Relaxed surfaces of Ca6Si2O (P21/c)

Miller indices refer to the conventional cell with roughly a = 6.8 Å, b = 7.0 Å, c = 11.8 Å, beta = 125.0°. A slab's termination, or an adsorbate's site, needn't be the most stable one. Unless it was free, the lattice is the bulk crystal's, which may come from another functional.

A (111) slab (72 Ca, 12 O and 24 Si atoms), relaxed in r2SCAN+rVV10:
108
Lattice="9.5993 0 0 -0.1012 13.5563 0 0 0 34.995" pbc="T T F"
Ca 4.943 3.135 7.628
Ca 4.746 9.987 7.604
Ca 9.543 4.342 7.935
Ca 0.01 11.156 7.901
Ca 2.418 0.026 8.656
Ca 7.342 7.062 8.802
O -0.015 6.415 9.015
Ca 2.325 6.535 8.983
O 0.07 13.227 9.032
Ca 7.324 13.498 9.096
Si 2.48 3.393 9.243
Si 7.201 10.187 9.173
Si 2.398 10.196 9.33
Si 7.288 3.194 9.387
Ca 0.222 1.721 10.427
Ca 0.173 8.498 10.437
Ca 5.126 4.943 10.618
Ca 4.629 11.747 10.655
Ca 4.656 1.663 10.854
Ca 4.652 8.425 10.852
Ca 9.339 5.268 11.008
Ca 0.254 12.04 10.999
Ca 7.187 10.167 12.122
Si 7.109 6.916 12.203
Si 2.374 6.841 12.264
O 4.854 3.405 12.428
Ca 2.489 3.773 12.386
O 4.839 10.19 12.437
Si 7.327 13.429 12.403
Si 2.556 13.491 12.444
Ca 7.213 2.909 12.49
Ca 2.46 10.097 12.726
Ca 0.446 1.353 13.905
Ca 5.193 5.223 13.885
Ca 9.313 8.124 13.899
Ca 5.004 12.057 13.864
Ca 5.105 8.686 14.241
Ca 4.519 1.931 14.271
Ca 9.3 11.62 14.409
Ca 9.398 4.75 14.492
Ca 2.383 6.745 15.307
Si 7.025 3.441 15.741
Si 2.337 3.451 15.699
Ca 7.35 0.448 15.75
O 0.05 6.719 15.79
Si 2.587 10.062 15.842
O -0.003 13.51 15.805
Si 7.32 9.967 15.932
Ca 2.348 13.071 15.873
Ca 7.297 6.736 16.266
Ca 0.286 8.639 17.214
Ca 0.435 1.788 17.318
Ca 4.504 4.78 17.288
Ca 5.184 11.558 17.29
Ca 0.424 5.321 17.707
Ca 4.494 8.312 17.677
Ca 9.243 12.099 17.705
Ca 4.643 1.462 17.781
Ca 7.231 3.365 18.729
Si 7.208 0.134 19.063
Ca 2.48 10.586 19.122
Si 2.342 0.038 19.154
O 4.879 3.382 19.205
Ca 7.178 9.653 19.245
O 4.83 10.147 19.19
Si 2.591 6.65 19.296
Si 7.503 6.659 19.254
Ca 2.545 3.355 19.688
Ca 5.13 5.351 20.503
Ca 5.126 12.037 20.586
Ca 0.409 8.17 20.724
Ca 9.423 1.415 20.754
Ca 5.215 1.977 21.096
Ca 9.335 4.878 21.11
Ca 4.483 8.748 21.09
Ca 9.422 11.6 21.131
Ca 2.468 0.004 22.269
Ca 7.315 7.192 22.505
Ca 2.439 6.328 22.609
O 0.075 6.695 22.567
Si 2.271 10.166 22.551
Si 7.1 10.228 22.592
O -0.012 13.467 22.558
Si 2.555 3.26 22.731
Si 7.419 3.184 22.792
Ca 7.24 13.49 22.873
Ca 5.189 4.833 23.987
Ca 4.573 11.617 23.996
Ca 0.277 1.676 24.143
Ca 0.272 8.438 24.141
Ca 0.198 11.91 24.34
Ca 9.402 5.157 24.377
Ca 4.756 1.603 24.558
Ca 4.707 8.38 24.568
Si 7.24 6.907 25.608
Si 2.429 13.461 25.665
Si 2.448 6.708 25.752
Si 7.226 13.47 25.822
Ca 7.103 10.159 25.9
Ca 2.604 3.566 26.012
O 4.944 3.685 25.98
O 4.757 10.43 25.963
Ca 7.186 3.039 26.193
Ca 2.511 10.075 26.339
Ca 4.985 5.759 27.06
Ca 4.818 12.501 27.094
Ca 0.183 0.113 27.391
Ca -0.014 6.966 27.367

A (11-3) slab (72 Ca, 12 O and 24 Si atoms), relaxed in r2SCAN+rVV10:
108
Lattice="9.5993 0 0 0.0911 13.5635 0 0 0 35.0628" pbc="T T F"
Ca 4.871 3.193 7.655
Ca 4.944 10.034 7.684
Ca 9.545 4.397 7.931
Ca 0.189 11.244 7.94
Ca 7.36 0.125 8.686
Ca 7.396 7.053 8.945
O 0.064 6.468 9.045
Ca 2.403 6.468 8.952
Ca 2.368 0.02 9.118
O 0.099 13.298 9.071
Si 2.413 3.36 9.197
Si 7.409 10.19 9.331
Si 7.252 3.352 9.372
Si 2.583 10.374 9.376
Ca 0.37 8.571 10.401
Ca 9.562 1.772 10.453
Ca 5.092 5.006 10.695
Ca 5.155 11.794 10.703
Ca 5.038 1.675 10.921
Ca 4.627 8.479 10.893
Ca 9.46 5.326 11.04
Ca 9.477 12.087 11.022
Ca 2.504 3.421 12.149
Si 2.476 6.715 12.236
Si 7.101 6.743 12.336
Si 2.606 0.118 12.382
Si 7.284 0.124 12.521
O 4.85 3.434 12.485
Ca 7.273 9.74 12.45
O 4.919 10.23 12.477
Ca 2.562 10.626 12.487
Ca 7.23 3.379 12.765
Ca 0.271 1.374 13.904
Ca 4.603 5.287 13.912
Ca 5.275 12.034 13.95
Ca 0.499 8.232 13.956
Ca 4.561 1.892 14.253
Ca 4.652 8.737 14.301
Ca 0.383 4.855 14.476
Ca 9.356 11.641 14.478
Ca 7.373 6.806 15.352
Si 7.181 10.035 15.738
Si 2.352 10.095 15.748
O 0.044 0.003 15.833
O 0.118 6.79 15.824
Ca 2.477 13.107 15.823
Ca 7.311 0.501 15.867
Si 7.477 3.487 15.886
Si 2.632 3.524 15.961
Ca 2.457 6.809 16.311
Ca 0.438 1.902 17.265
Ca 5.174 4.802 17.293
Ca 9.393 8.682 17.272
Ca 5.302 11.663 17.388
Ca 9.338 5.328 17.674
Ca 4.511 1.526 17.798
Ca 5.246 8.309 17.791
Ca 9.465 12.189 17.77
Ca 2.583 10.182 18.752
Si 2.409 13.467 19.102
Ca 7.237 2.926 19.196
O 4.905 3.425 19.229
Ca 2.563 3.884 19.24
O 4.922 10.202 19.239
Si 7.162 13.504 19.177
Si 2.688 6.896 19.315
Si 7.458 6.956 19.325
Ca 7.267 10.185 19.711
Ca 5.283 5.35 20.585
Ca 4.657 12.136 20.587
Ca 0.388 1.535 20.81
Ca 0.388 8.255 20.762
Ca 9.365 4.957 21.113
Ca 4.541 8.759 21.107
Ca 4.678 2.054 21.159
Ca 0.437 11.704 21.151
Ca 7.318 0.049 22.298
Si 7.265 3.303 22.541
Ca 2.478 6.366 22.576
O 0.121 6.761 22.586
Ca 7.367 7.252 22.612
O 0.191 13.558 22.577
Si 2.343 3.31 22.68
Si 7.539 10.248 22.727
Si 2.564 10.276 22.827
Ca 2.445 0.007 22.913
Ca 5.162 4.905 24.041
Ca 5.18 11.666 24.022
Ca 9.51 1.753 24.142
Ca 0.413 8.513 24.17
Ca 9.484 5.197 24.36
Ca 9.547 11.985 24.368
Ca 4.986 1.656 24.61
Ca 4.67 8.42 24.662
Si 7.297 0.076 25.691
Si 2.457 6.617 25.687
Si 7.23 6.801 25.732
Si 2.536 0.068 25.866
Ca 2.581 3.408 25.945
O 4.942 3.693 25.992
O 4.976 10.524 26.017
Ca 7.243 9.939 26.118
Ca 2.637 10.524 26.111
Ca 7.188 3.303 26.376
Ca 4.851 5.747 27.123
Ca 5.094 12.594 27.132
Ca 0.078 0.235 27.407
Ca 0.096 6.958 27.378

A (010) slab (24 Ca, 4 O and 8 Si atoms), relaxed in r2SCAN+rVV10:
36
Lattice="6.7536 0 0 -0.0072 9.5779 0 0 0 28.2314" pbc="T T F"
Ca 3.966 4.705 7.622
Ca 4.556 0.091 7.864
Ca 0.399 2.289 8.758
O 6.601 0.055 8.992
Ca 6.657 7.269 8.954
Si 3.625 7.176 9.202
Si 3.487 2.371 9.345
Ca 1.887 9.365 10.362
Ca 1.992 5.002 10.541
Ca 5.274 4.52 10.944
Ca 5.405 0.253 10.971
Si 0.171 7.166 12.111
Ca 3.041 2.427 12.399
O 3.426 4.771 12.438
Ca 3.816 7.142 12.429
Si 0.024 2.433 12.609
Ca 1.525 5.104 13.803
Ca 1.452 9.267 13.896
Ca 4.832 4.478 14.336
Ca 4.906 0.315 14.428
Si 3.397 7.221 15.622
Ca 0.443 2.353 15.803
Ca 6.415 7.216 15.832
O 0.046 9.56 15.793
Si 3.551 2.377 16.121
Ca 2.024 5.042 17.261
Ca 1.893 9.309 17.287
Ca 5.372 0.213 17.69
Ca 5.267 4.576 17.869
Si 0.107 7.16 18.886
Si 0.252 2.388 19.029
O 3.22 4.844 19.24
Ca 3.283 2.48 19.277
Ca 3.772 7.078 19.473
Ca 1.175 4.88 20.367
Ca 0.585 9.494 20.609

A (10-1) slab (36 Ca, 6 O and 12 Si atoms), relaxed in r2SCAN+rVV10:
54
Lattice="6.8216 0 0 0 9.5779 0 0 0 34.8574" pbc="T T F"
Ca 2.881 4.766 7.582
Ca 2.263 0.029 7.832
Ca 6.638 2.317 8.722
O 0.206 0.044 8.969
Ca 0.042 7.274 9.004
Si 3.282 7.195 9.155
Si 3.238 2.389 9.286
Ca 4.947 0.03 10.31
Ca 4.856 4.736 10.527
Ca 1.397 0.239 10.945
Ca 1.534 4.573 10.883
Ca 3.208 7.161 12.127
Si 0.004 7.15 12.199
Si 6.604 2.454 12.271
O 3.363 4.814 12.39
Ca 3.498 2.433 12.626
Ca 5.258 5.096 13.782
Ca 5.383 9.257 13.808
Ca 1.915 4.993 14.246
Ca 1.908 9.361 14.416
Ca 6.797 2.345 15.297
O 6.759 -0.001 15.728
Si 3.537 7.16 15.677
Si 3.12 2.396 15.763
Ca 6.703 7.234 16.172
Ca 4.829 0.315 17.133
Ca 4.743 4.462 17.204
Ca 1.333 0.34 17.654
Ca 1.418 4.487 17.724
Ca 3.292 7.146 18.685
Si 6.531 2.406 19.094
O 3.348 4.802 19.129
Si 0.126 7.22 19.18
Ca 3.386 2.456 19.561
Ca 5.318 5.018 20.442
Ca 5.325 9.386 20.611
Ca 1.972 5.122 21.05
Ca 1.847 9.283 21.076
Ca 0.088 2.369 22.231
O 6.774 9.565 22.467
Si 3.193 2.347 22.586
Si 3.415 7.229 22.658
Ca 6.619 7.219 22.73
Ca 4.808 4.563 23.913
Ca 4.945 0.229 23.974
Ca 1.445 0.066 24.33
Ca 1.536 4.771 24.547
Si 6.649 2.413 25.571
Si 6.693 7.184 25.703
O 3.616 4.758 25.888
Ca 3.453 7.105 25.854
Ca 3.227 2.485 26.135
Ca 5.673 4.772 27.025
Ca 6.292 0.036 27.275

A (11-1) slab (72 Ca, 12 O and 24 Si atoms), relaxed in r2SCAN+rVV10 with the first 48 atoms held:
108
Lattice="9.5993 0 0 -0.0101 19.1557 0 0 0 29.4236" pbc="T T F"
Ca 4.449 2.44 12.31
Ca 2.36 5.113 12.315
Ca 2.244 9.254 12.309
Ca 4.444 12.017 12.31
Ca 2.355 14.69 12.315
Ca 2.239 18.831 12.309
Ca 9.14 7.228 12.415
Ca 9.135 16.806 12.415
O 4.701 4.784 12.671
O 9.498 9.573 12.671
O 4.696 14.362 12.671
O 9.493 19.151 12.671
Ca 0.262 2.339 12.928
Ca 0.257 11.917 12.928
Ca 7.158 0.314 13.033
Ca 7.042 4.455 13.028
Ca 4.953 7.128 13.033
Ca 7.153 9.892 13.033
Ca 7.037 14.033 13.028
Ca 4.948 16.706 13.033
Si 2.409 7.179 14.865
Si 7.283 7.175 14.94
Si 2.404 16.757 14.865
Si 7.278 16.753 14.94
Ca 4.316 4.463 15.013
Ca 0.232 9.243 15.015
Ca 4.311 14.041 15.013
Ca 0.227 18.821 15.015
Ca 4.322 0.322 15.127
Ca 0.238 5.102 15.129
Ca 4.317 9.9 15.127
Ca 0.233 14.68 15.129
Si 6.871 2.39 15.202
Si 6.866 11.968 15.202
Si 2.145 2.386 15.277
Si 2.14 11.964 15.277
Ca 9.201 2.437 17.109
Ca 7.112 5.11 17.114
Ca 6.996 9.251 17.109
Ca 9.196 12.015 17.109
Ca 7.107 14.688 17.114
Ca 6.991 18.829 17.109
Ca 4.293 7.226 17.214
Ca 4.287 16.804 17.214
O 9.452 4.781 17.471
O 4.65 9.57 17.471
O 9.447 14.359 17.471
O 4.645 19.148 17.471
Ca 9.232 2.884 7.147
Ca 7.712 14.781 7.18
Ca 7.204 18.736 7.31
Ca 4.611 16.886 7.711
Ca 5.268 7.452 7.805
Ca 5.89 11.429 7.917
O 4.992 0.06 7.962
Ca 5.517 2.356 7.971
O 0.165 4.787 8.035
O 0.135 14.549 8.01
O 4.77 9.568 8.099
Ca 2.168 13.711 8.056
Ca 9.404 6.956 8.161
Ca 2.682 0.47 8.268
Ca 2.579 9.778 8.317
Ca 2.348 4.614 8.375
Ca 0.465 16.686 8.438
Si 7.339 16.725 9.864
Si 2.589 7.194 10.009
Ca 9.118 13.821 10.08
Si 2.848 16.81 10.121
Ca 9.037 4.413 10.163
Si 7.208 7.196 10.25
Ca 9.074 9.96 10.228
Ca 5.159 14.516 10.244
Ca 5.276 18.87 10.238
Ca 9.191 0.481 10.271
Ca 5.183 5.041 10.344
Ca 5.127 9.338 10.342
Si 2.114 2.422 10.44
Si 2.112 11.913 10.452
Si 6.961 2.353 10.635
Si 6.934 11.941 10.706
Ca 5.043 11.864 17.588
Ca 0.131 16.705 17.609
Ca 4.918 2.317 17.692
Ca 0.173 7.065 17.654
Ca 2.258 0.219 17.94
Ca 2.134 4.446 18.008
Ca 2.15 13.875 18.068
Ca 2.37 10.027 18.194
Si 7.232 7.237 19.405
Si 7.129 16.755 19.352
Si 2.379 16.543 19.546
Si 2.443 7.175 19.612
Si 1.356 2.251 19.771
Ca 4.977 18.672 19.862
Ca 8.93 4.489 20.035
Ca 4.865 8.997 20.032
Si 0.109 11.689 19.95
Ca 9.281 14.78 20.003
Ca 5.113 5.372 20.115
Si 6.381 2.438 20.209
Ca 4.85 14.965 20.234
Ca 8.784 0.258 20.277
Si 4.536 11.972 20.358
Ca 9.568 8.72 20.512
Ca 7.194 11.761 21.235
Ca 3.602 2.449 21.399
Ca 2.171 12.23 21.75

A (10-4) slab (48 Ca, 8 O and 16 Si atoms), relaxed in r2SCAN+rVV10:
72
Lattice="6.8216 0 0 0 22.4171 0 0 0 25.1605" pbc="T T F"
Ca 3.662 4.944 7.434
Ca 6.57 16.153 7.434
Si 6.526 4 7.84
Si 3.706 15.208 7.84
Ca 4.794 9.421 7.89
Ca 5.439 20.629 7.89
Ca 1.574 9.837 7.977
Ca 1.837 21.046 7.977
Ca 5.042 1.445 8.234
Ca 5.19 12.654 8.234
O 3.375 11.17 8.403
O 0.036 22.378 8.403
Ca 0.116 6.671 8.685
Ca 3.295 17.88 8.685
Ca 1.37 1.876 8.792
Ca 2.041 13.085 8.792
Si 3.1 7.358 9.059
Si 0.311 18.567 9.059
Si 6.571 10.177 10.32
Si 3.662 21.385 10.32
Ca 5.479 4.209 10.609
Ca 4.754 15.417 10.609
Ca 1.925 4.759 10.697
Ca 3.509 10.686 10.655
Ca 1.486 15.967 10.697
Ca 6.724 21.894 10.655
O 0.039 6.147 11.114
O 3.371 17.356 11.114
Ca 4.924 7.471 11.385
Ca 5.309 18.68 11.385
Ca 1.393 8.011 11.564
Ca 2.018 19.219 11.564
Ca 3.408 1.61 11.753
Ca 0.002 12.818 11.753
Si 0.325 2.124 12.015
Si 3.086 13.332 12.015
Si 3.736 4.986 13.146
Si 6.497 16.195 13.146
Ca 6.819 5.5 13.407
Ca 3.413 16.708 13.407
Ca 5.428 10.308 13.597
Ca 4.804 21.516 13.597
Ca 1.898 10.847 13.775
Ca 1.513 22.056 13.775
O 3.45 0.962 14.047
O 6.782 12.171 14.047
Ca 5.335 2.351 14.463
Ca 3.313 7.633 14.506
Ca 4.897 13.56 14.463
Ca 0.098 18.841 14.506
Ca 2.068 2.901 14.552
Ca 1.343 14.11 14.552
Si 0.251 8.142 14.841
Si 3.16 19.35 14.841
Si 3.722 10.96 16.102
Si 6.511 22.169 16.102
Ca 4.781 5.234 16.369
Ca 5.451 16.442 16.369
Ca 3.527 0.438 16.475
Ca 6.706 11.647 16.475
O 3.446 7.149 16.758
O 6.786 18.357 16.758
Ca 1.631 5.665 16.926
Ca 1.779 16.873 16.926
Ca 5.248 8.481 17.183
Ca 4.984 19.69 17.183
Si 3.116 3.11 17.32
Ca 2.028 8.898 17.271
Si 0.295 14.319 17.32
Ca 1.383 20.106 17.271
Ca 0.252 2.165 17.727
Ca 3.159 13.374 17.727

A (001) slab (48 Ca, 8 O and 16 Si atoms), relaxed in r2SCAN+rVV10 with the first 42 atoms held:
72
Lattice="6.7536 0 0 0 13.6432 0 0 0 34.1848" pbc="T T F"
Ca 5.368 1.921 12.308
Ca 4.86 5.409 12.299
Ca 5.368 8.743 12.308
Ca 4.86 12.231 12.299
O 0.007 0 12.627
O 0.007 6.822 12.627
Ca 1.4 4.9 12.947
Ca 1.4 11.722 12.947
Ca 1.908 1.413 12.956
Ca 1.908 8.234 12.956
Ca 6.328 0.075 14.972
Si 0.062 3.171 15.024
Si 3.333 6.582 15.02
Ca 6.328 6.896 14.972
Si 0.062 9.993 15.024
Si 3.333 13.404 15.02
Ca 3.821 3.485 15.072
Ca 3.821 10.307 15.072
Ca 1.994 1.489 17.097
Ca 1.487 4.823 17.088
Ca 1.994 8.311 17.097
Ca 1.487 11.645 17.088
O 3.388 3.411 17.416
O 3.388 10.232 17.416
Ca 5.288 1.998 17.745
Ca 4.781 5.332 17.736
Ca 5.288 8.82 17.745
Ca 4.781 12.154 17.736
Si 3.442 0.239 19.813
Ca 2.954 3.336 19.761
Si 6.713 3.65 19.809
Si 3.442 7.061 19.813
Ca 2.954 10.158 19.761
Si 6.713 10.472 19.809
Ca 0.447 6.747 19.861
Ca 0.447 13.569 19.861
Ca 5.375 1.921 21.886
Ca 4.868 5.409 21.877
Ca 5.375 8.743 21.886
Ca 4.868 12.231 21.877
O 0.014 0 22.205
O 0.014 6.822 22.205
Ca 1.185 3.85 7.391
Ca 1.185 10.678 7.392
Ca 4.686 1.935 8.128
O 3.205 3.566 8.063
Ca 4.686 8.758 8.128
O 3.205 10.389 8.064
Ca 4.536 5.28 8.319
Ca 4.537 12.102 8.322
Si 6.51 3.653 10.102
Ca 0.503 6.813 10.108
Si 6.51 10.476 10.102
Ca 0.504 13.635 10.109
Ca 2.743 3.31 10.262
Ca 2.743 10.13 10.262
Si 3.443 0.286 10.386
Si 3.444 7.107 10.383
Ca 1.855 8.282 22.417
Ca 1.378 11.772 22.544
Ca 1.429 4.955 22.591
Ca 1.882 1.385 22.729
Si 3.495 6.803 24.242
Si 6.715 10.031 24.319
Si 0.07 3.105 24.497
Ca 5.927 0.093 24.669
Ca 6.491 7.013 24.683
Si 3.015 13.057 24.738
Ca 3.846 9.889 24.814
Ca 4.031 4.034 24.97
Ca 1.747 1.528 26.394
Ca 1.142 11.484 26.454

A (12-1) slab (48 Ca, 8 O and 16 Si atoms), relaxed in r2SCAN+rVV10 with the first 29 atoms held:
72
Lattice="9.5779 0 0 0.0101 15.1321 0 0 0 27.1377" pbc="T T F"
Ca 5.117 10.957 11.505
Ca 9.258 10.998 11.611
Ca 5.121 3.809 11.802
Ca 9.262 3.919 11.771
Ca 7.136 1.122 11.944
Si 2.4 9.103 11.969
O 4.791 1.477 12.206
Si 7.193 8.982 12.444
Ca 2.447 1.831 12.469
Ca 0.331 14.166 12.642
Ca 4.472 14.276 12.611
Ca 0.335 7.088 12.801
Ca 4.476 7.128 12.908
Si 2.402 4.646 13.539
Ca 2.354 11.635 13.599
O 0.01 12.057 13.729
Si 7.186 4.336 13.919
Ca 7.244 12.479 13.858
Ca 5.112 1.854 14.549
Ca 9.253 1.894 14.656
Ca 5.126 9.838 14.847
Ca 9.268 9.947 14.816
Si 2.395 0 15.013
Ca 7.141 7.15 14.988
O 4.797 7.505 15.251
Ca 2.452 7.86 15.514
Si 7.198 15.01 15.488
Ca 0.326 5.063 15.686
Ca 4.467 5.172 15.655
Ca 2.098 0.461 7.485
Ca 7.457 0.839 7.488
O 9.514 0.129 7.853
Si 7.086 7.204 8.113
Ca 5.193 4.738 8.227
Ca 9.135 4.853 8.439
Ca 7.028 10.152 8.513
Ca 5.096 12.978 8.826
Ca 9.3 13.246 8.78
Si 2.404 3.12 9.116
O 4.832 10.651 9.223
Ca 0.031 8.086 9.542
Ca 4.633 8.263 9.463
Ca 2.52 10.9 9.454
Si 7.181 2.965 9.594
Ca 4.579 1.218 9.815
Ca 0.211 1.256 9.817
Si 2.439 13.794 10.334
Ca 2.312 5.581 10.632
O 9.578 6.028 10.687
Ca 7.217 6.315 10.882
Si 7.183 13.417 10.938
Ca 0.431 13.12 15.854
Ca 4.336 13.192 15.973
Si 2.442 10.726 16.486
Ca 2.375 2.706 16.556
O 0.034 2.889 16.749
Ca 7.289 3.229 16.755
Si 7.21 10.335 17.13
Ca 5.058 7.689 17.703
Si 2.372 5.956 17.781
Ca 4.896 0.695 17.947
Ca 0.114 0.82 17.858
Ca 9.219 7.61 17.934
Ca 7.076 13.233 17.929
Si 7.101 5.662 18.135
O 4.753 13.461 18.261
Ca 4.499 11.197 18.549
Ca 0.381 11.034 18.589
Ca 0.428 4.091 18.977
Ca 4.379 4.259 19.199
Si 2.534 1.772 19.348
Ca 2.649 13.978 19.27

A (12-1) slab (96 Ca, 16 O and 32 Si atoms), relaxed in r2SCAN+rVV10 with the first 60 atoms held:
144
Lattice="15.1321 0 0 -0.0128 19.1557 0 0 0 27.1983" pbc="T T F"
Ca 10.954 4.468 11.505
Ca 10.948 14.046 11.505
Ca 10.997 0.327 11.611
Ca 10.991 9.905 11.611
Ca 3.919 0.318 11.771
Ca 3.806 4.459 11.802
Ca 3.912 9.896 11.771
Ca 3.8 14.037 11.802
Ca 1.12 2.443 11.944
Ca 1.114 12.021 11.944
Si 9.099 7.184 11.969
Si 9.092 16.762 11.969
O 1.473 4.787 12.206
O 1.467 14.365 12.206
Si 8.98 2.391 12.444
Si 8.974 11.969 12.444
Ca 1.826 7.132 12.469
Ca 1.82 16.71 12.469
Ca 14.272 5.116 12.611
Ca 14.16 9.257 12.642
Ca 14.266 14.694 12.611
Ca 14.154 18.835 12.642
Ca 7.082 9.248 12.801
Ca 7.075 18.825 12.801
Ca 7.124 5.107 12.908
Ca 7.118 14.684 12.908
Si 4.641 7.179 13.539
Si 4.635 16.757 13.539
Ca 11.63 7.231 13.599
Ca 11.624 16.809 13.599
O 12.05 9.576 13.729
O 12.044 19.154 13.729
Ca 12.477 2.342 13.858
Si 4.334 2.394 13.919
Ca 12.471 11.92 13.858
Si 4.328 11.972 13.919
Ca 1.851 4.467 14.549
Ca 1.844 14.045 14.549
Ca 1.894 0.326 14.656
Ca 1.887 9.904 14.656
Ca 9.947 0.317 14.816
Ca 9.835 4.458 14.847
Ca 9.941 9.895 14.816
Ca 9.828 14.036 14.847
Ca 7.149 2.442 14.988
Si -0.005 7.183 15.013
Ca 7.142 12.02 14.988
Si -0.011 16.761 15.013
O 7.502 4.786 15.251
O 7.495 14.364 15.251
Si 15.009 2.39 15.488
Ca 7.855 7.131 15.514
Si 15.002 11.968 15.488
Ca 7.848 16.709 15.514
Ca 5.169 5.115 15.655
Ca 5.056 9.256 15.686
Ca 5.162 14.693 15.655
Ca 5.05 18.834 15.686
Ca 13.11 9.247 15.846
Ca 13.104 18.824 15.846
Ca 0.843 2.03 7.46
Ca 0.863 11.912 7.535
Ca 0.443 17.008 7.48
O 0.125 0.01 7.863
O 0.045 10.06 7.947
Si 7.196 2.513 8.124
Si 7.229 12.103 8.124
Ca 4.717 4.389 8.237
Ca 4.745 13.966 8.227
Ca 10.184 2.561 8.369
Ca 4.838 0.443 8.453
Ca 4.911 10.004 8.496
Ca 10.186 12.198 8.453
Ca 13.24 0.317 8.759
Ca 13.27 9.868 8.796
Ca 12.953 4.48 8.866
Ca 12.99 14.15 8.873
Si 3.125 16.768 9.136
O 10.636 4.732 9.208
O 10.64 14.366 9.222
Si 3.385 6.986 9.332
Ca 1.269 9.004 9.354
Ca 8.301 4.859 9.513
Ca 10.873 7.062 9.465
Ca 8.268 14.517 9.503
Ca 10.881 16.665 9.457
Ca 8.105 0.026 9.571
Si 2.937 2.395 9.582
Ca 8.149 9.689 9.601
Si 3.026 11.977 9.628
Ca 1.213 5.093 9.765
Ca 1.232 14.606 9.839
Ca 1.22 18.918 9.834
Si 13.748 16.763 10.388
Si 13.638 7.123 10.501
Ca 5.578 16.85 10.644
O 6.031 0.01 10.689
Ca 5.767 7.283 10.728
O 6.068 9.613 10.707
Ca 6.301 2.35 10.91
Ca 6.281 11.969 10.899
Si 13.418 2.398 10.968
Si 13.354 12.064 10.981
Ca 13.128 5.309 15.992
Ca 13.161 14.824 15.955
Ca 2.713 7.202 16.538
Si 10.699 7.196 16.496
Si 10.719 16.749 16.541
Ca 2.703 16.789 16.548
Ca 3.226 2.306 16.74
Ca 3.222 11.876 16.747
O 2.875 19.131 16.742
O 2.909 9.537 16.753
Si 10.377 2.376 17.078
Si 10.375 11.998 17.093
Ca 7.756 4.336 17.686
Ca 7.659 14.14 17.704
Ca 0.674 4.785 17.845
Ca 0.806 9.422 17.831
Si 5.927 16.779 17.778
Ca 0.811 19.059 17.831
Ca 7.603 0.29 17.913
Ca 13.242 2.573 17.932
Si 6 7.186 17.881
Ca 7.718 10.147 17.895
Ca 13.252 12.105 17.938
Ca 0.684 14.323 17.9
Si 5.649 2.421 18.143
Si 5.63 12.089 18.161
O 13.442 14.43 18.25
O 13.441 4.884 18.28
Ca 11.181 14.63 18.522
Ca 11.127 5.107 18.576
Ca 11.013 9.27 18.629
Ca 11.028 18.893 18.566
Ca 4.097 9.178 18.985
Ca 4.071 18.736 18.973
Ca 13.945 16.578 19.138
Ca 4.21 5.133 19.175
Ca 4.209 14.797 19.192
Ca 13.965 6.96 19.295
Si 1.732 16.665 19.344
Si 1.774 7.068 19.351
Ca 8.011 7.156 19.953
